Relaxed crystal structures

Ca5(BO3)3F (Cm), relaxed in PBE:
{"group": "Cm", "cell": {"a": 8.187, "b": 16.213, "c": 3.569, "beta": 100.76}, "sites": [["Ca", "2a", 0, 0, 0], ["Ca", "4b", 0.1096, 0.3818, 0.2871], ["Ca", "4b", 0.2324, 0.1778, 0.6319], ["B", "2a", 0.3525, 0, 0.6713], ["B", "4b", 0.4157, 0.3034, 0.0419], ["O", "2a", 0.1804, 0, 0.5857], ["O", "4b", 0.0532, 0.1458, 0.0572], ["O", "4b", 0.2605, 0.3266, 0.8403], ["O", "4b", 0.4278, 0.2274, 0.2245], ["O", "4b", 0.4389, 0.0741, 0.7148], ["F", "2a", 0.7931, 0, 0.3866]]}

Be2(BO3)F (R32), relaxed in PBE:
{"group": "R32", "cell": {"a": 4.471, "c": 12.636}, "sites": [["B", "3a", 0, 0, 0], ["O", "9d", 0.3086, 0, 0], ["F", "3b", 0, 0, 0.5], ["Be", "6c", 0, 0, 0.3743]]}

BPO4 (I-4), relaxed in PBE:
{"group": "I-4", "cell": {"a": 4.437, "c": 6.707}, "sites": [["P", "2a", 0, 0, 0], ["B", "2c", 0, 0.5, 0.25], ["O", "8g", 0.1325, 0.2589, 0.1269]]}

B2O3 (P3121), relaxed in PBE:
{"group": "P3_121", "cell": {"a": 4.405, "c": 8.905}, "sites": [["B", "6c", 0.2158, 0.4052, 0.2761], ["O", "6c", 0.5302, 0.4108, 0.2958], ["O", "3b", 0.1835, 0, "5/6"]]}

B2O3 (I213), relaxed in PBE:
{"group": "I2_13", "cell": {"a": 6.908}, "sites": [["B", "8a", 0.157, 0.157, 0.157], ["O", "12b", 0.2354, 0, 0.25]]}

B2O3 (C2), relaxed in PBE:
{"group": "I2", "cell": {"a": 10.926, "b": 10.419, "c": 10.531, "beta": 107.88}, "sites": [["O", "2a", 0, 0, 0], ["O", "2b", 0.5, 0.0417, 0], ["B", "4c", 0.9387, 0.9505, 0.0836], ["B", "4c", 0.9288, 0.8002, 0.2519], ["B", "4c", 0.7715, 0.9672, 0.1855], ["B", "4c", 0.9345, 0.594, 0.3786], ["O", "4c", 0.82, 0.8609, 0.2637], ["O", "4c", 0.8298, 0.0115, 0.0942], ["O", "4c", 0.9882, 0.8443, 0.1617], ["O", "4c", 0.9824, 0.7001, 0.3332], ["O", "4c", 0.6696, 0.0306, 0.2044]]}

B6O (R-3m), relaxed in PBE:
{"group": "R-3m", "cell": {"a": 5.391, "c": 12.317}, "sites": [["B", "18h", 0.1103, 0.8897, 0.8874], ["B", "18h", 0.1583, 0.8417, 0.6405], ["O", "6c", 0, 0, 0.6221]]}

H3B7O9 (R3), relaxed in PBE:
{"group": "R3", "cell": {"a": 16.869, "c": 6.235}, "sites": [["B", "3a", 0, 0, 0], ["B", "9b", 0.2981, 0.0201, 0.893], ["B", "9b", 0.1406, 0.9937, 0.9212], ["O", "9b", 0.3737, 0.0377, 1.0102], ["O", "9b", 0.2296, 0.0301, 0.9869], ["O", "9b", 0.0928, 0.0323, 0.0057], ["H", "9b", 0.1064, 0.9318, 0.7949]]}

H3B7O9 (R3), relaxed in PBE:
{"group": "R3", "cell": {"a": 12.162, "c": 12.22}, "sites": [["B", "3a", 0, 0, 0], ["B", "9b", 0.1867, 0.966, 0.974], ["B", "9b", 0.2861, 0.0393, 0.1577], ["O", "9b", 0.0642, 0.9342, 0.0002], ["O", "9b", 0.2858, 0.0196, 0.047], ["O", "9b", 0.4006, 0.1243, 0.202], ["H", "9b", 0.1912, 0.9862, 0.2119]]}

H3B7O9 (C2), relaxed in PBE:
{"group": "I2", "cell": {"a": 12.778, "b": 9.392, "c": 9.019, "beta": 106.23}, "sites": [["B", "2a", 0, 0, 0], ["H", "2a", 0, 0.8721, 0], ["O", "2b", 0.5, 0.2518, 0], ["B", "4c", 0.9059, 0.0281, 0.2026], ["B", "4c", 0.929, 0.8104, 0.3715], ["B", "4c", 0.7323, 0.1631, 0.1317], ["O", "4c", 0.9454, 0.0762, 0.0843], ["O", "4c", 0.9617, 0.925, 0.3015], ["O", "4c", 0.817, 0.0925, 0.2317], ["O", "4c", 0.6698, 0.2468, 0.1977], ["H", "4c", 0.7139, 0.1518, -0.0058]]}

B2O3 (Cmc21), relaxed in PBE:
{"group": "Cmc2_1", "cell": {"a": 7.872, "b": 4.669, "c": 4.17}, "sites": [["B", "8b", 0.1653, 0.158, 0.4335], ["O", "4a", 0, 0.2416, 0.4982], ["O", "8b", 0.2893, 0.3706, 0.584]]}
